Relaxed crystal structures

HoSe (Fm-3m), relaxed in PBE:
{"group": "Fm-3m", "cell": {"a": 5.726}, "sites": [["Ho", "4a", 0, 0, 0], ["Se", "4b", 0.5, 0.5, 0.5]]}

HoS (Fm-3m), relaxed in PBE:
{"group": "Fm-3m", "cell": {"a": 5.488}, "sites": [["Ho", "4a", 0, 0, 0], ["S", "4b", 0.5, 0.5, 0.5]]}

LaF (Fm-3m), relaxed in PBE:
{"group": "Fm-3m", "cell": {"a": 5.328}, "sites": [["La", "4a", 0, 0, 0], ["F", "4b", 0.5, 0.5, 0.5]]}

SrF (Fm-3m), relaxed in PBE:
{"group": "Fm-3m", "cell": {"a": 5.638}, "sites": [["Sr", "4a", 0, 0, 0], ["F", "4b", 0.5, 0.5, 0.5]]}

DyS (Fm-3m), relaxed in PBE:
{"group": "Fm-3m", "cell": {"a": 5.52}, "sites": [["Dy", "4a", 0, 0, 0], ["S", "4b", 0.5, 0.5, 0.5]]}
